Relaxed structures: P-3m1 SrMg2N2(10-11) on Cmcm DyCl3(010)

4 cells of SrMg2N2(10-11) on 3 of DyCl3(010), with [01-1-1] along [001]; the film is strained by −0.9% and −4.9% in the plane and +2.0% along its normal. The learned potential PET-MAD placed the film on the substrate, for up to three pairs of terminations. DFT then relaxed up to 6 Å on each side of the interface, with the rest of the substrate held and the rest of the film rigid, and the same atoms of each slab alone.

The interface (72 Cl, 24 Dy, 56 Mg, 56 N and 28 Sr atoms), relaxed in r2SCAN+rVV10:
236
Lattice="0 8.4633 0 -11.3307 0 0 0 0 56" pbc="T T F"
Cl -9.442 2.116 6.837
Cl -5.665 2.116 6.837
Cl -1.889 2.116 6.837
Cl -7.554 4.809 7.57
Cl -3.777 4.809 7.57
Cl 0 4.809 7.57
Cl -7.553 7.885 7.569
Cl -3.776 7.885 7.569
Cl 0 7.885 7.569
Dy -7.554 2.116 8.683
Dy -3.777 2.116 8.683
Dy 0 2.116 8.683
Dy -9.444 6.348 8.902
Dy -5.667 6.348 8.902
Dy -1.89 6.348 8.902
Cl -9.442 0.564 9.992
Cl -5.665 0.564 9.992
Cl -1.888 0.564 9.992
Cl -9.442 3.667 9.993
Cl -5.665 3.667 9.993
Cl -1.888 3.667 9.993
Cl -7.554 6.349 10.748
Cl -3.777 6.349 10.748
Cl 0 6.349 10.748
Cl -7.554 2.116 12.756
Cl -3.777 2.116 12.756
Cl 0 2.116 12.756
Cl -9.442 4.795 13.485
Cl -5.665 4.795 13.485
Cl -1.889 4.795 13.485
Cl -9.442 7.9 13.485
Cl -5.665 7.9 13.485
Cl -1.889 7.9 13.485
Dy -9.442 2.116 14.612
Dy -5.665 2.116 14.612
Dy -1.889 2.116 14.612
Dy -7.554 6.348 14.773
Dy -3.777 6.348 14.773
Dy 0 6.348 14.773
Cl -7.554 0.564 15.9
Cl -3.777 0.564 15.9
Cl 0 0.564 15.9
Cl -7.554 3.668 15.9
Cl -3.777 3.668 15.9
Cl 0 3.668 15.9
Cl -9.442 6.348 16.629
Cl -5.665 6.348 16.629
Cl -1.889 6.348 16.629
Cl -9.442 2.116 18.656
Cl -5.665 2.116 18.656
Cl -1.889 2.116 18.656
Cl -7.554 4.795 19.384
Cl -3.777 4.795 19.384
Cl 0 4.795 19.384
Cl -7.554 7.9 19.384
Cl -3.777 7.9 19.384
Cl 0 7.9 19.384
Dy -7.554 2.116 20.511
Dy -3.777 2.116 20.511
Dy 0 2.116 20.511
Dy -9.442 6.348 20.672
Dy -5.665 6.348 20.672
Dy -1.889 6.348 20.672
Cl -9.442 0.564 21.799
Cl -5.665 0.564 21.799
Cl -1.889 0.564 21.799
Cl -9.442 3.668 21.799
Cl -5.665 3.668 21.799
Cl -1.889 3.668 21.799
Cl -7.554 6.348 22.528
Cl -3.777 6.348 22.528
Cl 0 6.348 22.528
Cl -11.305 2.115 24.473
Cl -7.535 2.118 24.461
Cl -3.743 2.123 24.469
Cl -9.418 4.766 25.212
Cl -5.65 4.777 25.183
Cl -1.852 4.779 25.19
Cl -9.416 7.911 25.193
Cl -5.641 7.929 25.187
Cl -1.846 7.928 25.2
Dy -9.413 2.112 26.312
Dy -5.643 2.118 26.296
Dy -1.858 2.115 26.316
Dy -11.296 6.343 26.445
Dy -7.532 6.348 26.419
Dy -3.745 6.356 26.386
Cl -3.758 3.683 27.646
Cl -11.273 0.547 27.659
Cl -7.527 0.563 27.652
Cl -3.75 0.568 27.66
Cl -11.322 3.663 27.661
Cl -7.512 3.66 27.671
Cl -9.397 6.349 28.328
Cl -5.623 6.338 28.267
Cl -1.885 6.337 28.288
Mg -3.373 0.753 30.693
Mg -0.524 2.886 30.723
Mg -9.038 5.009 30.73
Mg -6.191 7.094 30.763
Sr -9.882 0.476 31.02
Sr -4.188 4.736 30.978
Sr -7.078 2.646 31.075
Sr -1.423 6.892 31.225
N -1.373 1.08 31.256
N -9.855 3.175 31.253
N -7.046 5.294 31.3
N -4.194 7.415 31.303
N -4.519 2.266 31.636
N -7.35 0.139 31.676
N -1.68 4.367 31.683
N -10.183 6.492 31.717
Mg -2.542 2.576 32.347
Mg -5.362 0.475 32.359
Mg -11.032 4.694 32.375
Mg -8.203 6.807 32.388
Mg -9.5 2.81 33.343
Mg -0.993 0.729 33.355
Mg -6.658 4.937 33.352
Mg -3.862 7.044 33.362
N -10.359 1.06 34.133
N -7.523 3.169 34.121
N -1.857 7.403 34.103
Sr -7.729 0.622 34.249
Sr -4.898 2.743 34.244
N -4.696 5.287 34.15
Sr -2.075 4.844 34.254
Sr -10.559 6.972 34.267
N -5.05 0.135 34.428
N -2.213 2.244 34.418
N -10.709 4.356 34.429
N -7.878 6.479 34.444
Mg -3.05 0.443 35.084
Mg -0.215 2.563 35.098
Mg -8.715 4.671 35.09
Mg -5.888 6.792 35.105
Mg -10.08 0.758 36.269
Mg -7.247 2.874 36.269
Mg -4.414 4.99 36.269
Mg -1.582 7.106 36.269
N -8.086 1.078 36.985
N -5.253 3.194 36.985
N -2.421 5.309 36.985
N -10.919 7.425 36.985
Sr -5.432 0.615 37.114
Sr -2.6 2.731 37.114
Sr -11.098 4.846 37.114
Sr -8.265 6.962 37.114
N -2.778 0.151 37.242
N -11.276 2.267 37.242
N -8.444 4.383 37.242
N -5.611 6.499 37.242
Mg -0.784 0.47 37.958
Mg -9.283 2.586 37.958
Mg -6.45 4.702 37.958
Mg -3.617 6.818 37.958
Mg -7.834 0.783 39.124
Mg -5.001 2.899 39.124
Mg -2.168 5.015 39.124
Mg -10.666 7.131 39.124
N -5.84 1.103 39.839
N -3.007 3.219 39.839
N -0.174 5.335 39.839
N -8.673 7.45 39.839
Sr -3.186 0.64 39.969
Sr -0.354 2.756 39.969
Sr -8.852 4.872 39.969
Sr -6.019 6.987 39.969
N -0.532 0.176 40.097
N -9.03 2.292 40.097
N -6.198 4.408 40.097
N -3.365 6.524 40.097
Mg -9.869 0.495 40.812
Mg -7.036 2.611 40.812
Mg -4.204 4.727 40.812
Mg -1.371 6.843 40.812
Mg -5.588 0.808 41.979
Mg -2.755 2.924 41.979
Mg -11.253 5.04 41.979
Mg -8.42 7.156 41.979
N -3.594 1.128 42.694
N -0.761 3.244 42.694
N -9.259 5.36 42.694
N -6.426 7.475 42.694
Sr -0.94 0.665 42.823
Sr -9.438 2.781 42.823
Sr -6.606 4.897 42.823
Sr -3.773 7.013 42.823
N -9.617 0.202 42.952
N -6.784 2.317 42.952
N -3.952 4.433 42.952
N -1.119 6.549 42.952
Mg -7.623 0.521 43.667
Mg -4.79 2.636 43.667
Mg -1.958 4.752 43.667
Mg -10.456 6.868 43.667
Mg -3.326 0.837 44.831
Mg -0.493 2.952 44.831
Mg -8.992 5.068 44.831
Mg -6.159 7.184 44.831
N -1.331 1.152 45.495
N -9.829 3.268 45.495
N -6.996 5.384 45.495
N -4.164 7.499 45.495
Sr -9.978 0.66 45.656
Sr -7.145 2.776 45.656
Sr -4.312 4.892 45.656
Sr -1.48 7.008 45.656
N -7.346 0.218 45.816
N -4.513 2.334 45.816
N -1.68 4.449 45.816
N -10.178 6.565 45.816
Mg -5.365 0.56 46.561
Mg -2.533 2.676 46.561
Mg -11.031 4.792 46.561
Mg -8.198 6.908 46.561
Mg -1.013 0.807 47.551
Mg -9.511 2.923 47.551
Mg -6.678 5.038 47.551
Mg -3.845 7.154 47.551
N -10.364 1.134 48.254
N -7.531 3.249 48.254
N -4.698 5.365 48.254
N -1.865 7.481 48.254
N -5.014 0.202 48.664
N -2.181 2.318 48.664
N -10.679 4.434 48.664
N -7.847 6.549 48.664
Sr -7.789 0.756 48.783
Sr -4.956 2.871 48.783
Sr -2.123 4.987 48.783
Sr -10.621 7.103 48.783
Mg -3.013 0.505 49.201
Mg -0.18 2.621 49.201
Mg -8.678 4.736 49.201
Mg -5.846 6.852 49.201

The strained slab of P-3m1 SrMg2N2(10-11) alone (56 Mg, 56 N and 28 Sr atoms), relaxed in r2SCAN+rVV10:
140
Lattice="0 8.4633 0 -11.3307 0 0 0 0 32" pbc="T T F"
Mg -3.354 0.771 6.782
Mg -0.521 2.887 6.782
Mg -9.019 5.003 6.782
Mg -6.186 7.119 6.782
Sr -9.896 0.527 7.205
Sr -7.065 2.645 7.21
Sr -4.231 4.759 7.206
Sr -1.4 6.876 7.21
N -1.351 1.072 7.303
N -9.849 3.188 7.303
N -7.016 5.304 7.303
N -4.184 7.419 7.303
N -7.332 0.143 7.715
N -4.499 2.259 7.715
N -1.667 4.374 7.715
N -10.165 6.49 7.715
Mg -5.354 0.47 8.413
Mg -2.522 2.586 8.413
Mg -11.02 4.702 8.413
Mg -8.187 6.817 8.414
Mg -0.994 0.716 9.413
Mg -9.493 2.831 9.413
Mg -6.659 4.947 9.413
Mg -3.827 7.062 9.413
N -10.339 1.052 10.136
N -7.506 3.168 10.135
N -4.673 5.284 10.136
N -1.841 7.399 10.135
Sr -7.714 0.617 10.312
Sr -4.881 2.733 10.313
Sr -2.048 4.848 10.312
Sr -10.546 6.965 10.312
N -5.027 0.125 10.46
N -2.194 2.241 10.46
N -10.692 4.357 10.46
N -7.86 6.473 10.461
Mg -3.035 0.445 11.132
Mg -0.202 2.561 11.133
Mg -8.7 4.677 11.132
Mg -5.868 6.793 11.133
Mg -10.066 0.758 12.301
Mg -7.233 2.874 12.301
Mg -4.401 4.99 12.301
Mg -1.568 7.106 12.301
N -8.072 1.078 13.016
N -5.239 3.194 13.016
N -2.407 5.309 13.016
N -10.905 7.425 13.016
Sr -5.418 0.615 13.145
Sr -2.586 2.731 13.145
Sr -11.084 4.846 13.145
Sr -8.251 6.962 13.145
N -2.764 0.151 13.274
N -11.262 2.267 13.274
N -8.43 4.383 13.274
N -5.597 6.499 13.274
Mg -0.771 0.47 13.989
Mg -9.269 2.586 13.989
Mg -6.436 4.702 13.989
Mg -3.603 6.818 13.989
Mg -7.82 0.783 15.156
Mg -4.987 2.899 15.156
Mg -2.155 5.015 15.156
Mg -10.653 7.131 15.156
N -5.826 1.103 15.871
N -2.993 3.219 15.871
N -0.161 5.335 15.871
N -8.659 7.45 15.871
Sr -3.172 0.64 16
Sr -0.34 2.756 16
Sr -8.838 4.872 16
Sr -6.005 6.987 16
N -0.518 0.176 16.128
N -9.017 2.292 16.128
N -6.184 4.408 16.128
N -3.351 6.524 16.128
Mg -9.855 0.495 16.844
Mg -7.023 2.611 16.844
Mg -4.19 4.727 16.844
Mg -1.357 6.843 16.844
Mg -5.574 0.808 18.01
Mg -2.741 2.924 18.01
Mg -11.239 5.04 18.01
Mg -8.407 7.156 18.01
N -3.58 1.128 18.726
N -0.747 3.244 18.726
N -9.245 5.36 18.726
N -6.413 7.475 18.726
Sr -0.926 0.665 18.855
Sr -9.425 2.781 18.855
Sr -6.592 4.897 18.855
Sr -3.759 7.013 18.855
N -9.603 0.202 18.983
N -6.77 2.317 18.983
N -3.938 4.433 18.983
N -1.105 6.549 18.983
Mg -7.609 0.521 19.698
Mg -4.777 2.636 19.698
Mg -1.944 4.752 19.698
Mg -10.442 6.868 19.698
Mg -3.312 0.837 20.863
Mg -0.48 2.952 20.863
Mg -8.978 5.068 20.863
Mg -6.145 7.184 20.863
N -1.317 1.152 21.526
N -9.815 3.268 21.526
N -6.982 5.384 21.526
N -4.15 7.499 21.526
Sr -9.964 0.66 21.688
Sr -7.131 2.776 21.688
Sr -4.299 4.892 21.688
Sr -1.466 7.008 21.688
N -7.332 0.218 21.847
N -4.499 2.334 21.847
N -1.666 4.449 21.847
N -10.165 6.565 21.847
Mg -5.352 0.56 22.593
Mg -2.519 2.676 22.593
Mg -11.017 4.792 22.593
Mg -8.184 6.908 22.593
Mg -0.999 0.807 23.583
Mg -9.497 2.923 23.583
Mg -6.664 5.038 23.583
Mg -3.832 7.154 23.583
N -10.35 1.134 24.285
N -7.517 3.249 24.285
N -4.684 5.365 24.285
N -1.852 7.481 24.285
N -5 0.202 24.696
N -2.167 2.318 24.696
N -10.666 4.434 24.696
N -7.833 6.549 24.696
Sr -7.775 0.756 24.815
Sr -4.942 2.871 24.815
Sr -2.11 4.987 24.815
Sr -10.608 7.103 24.815
Mg -2.999 0.505 25.232
Mg -0.167 2.621 25.232
Mg -8.665 4.736 25.232
Mg -5.832 6.852 25.232
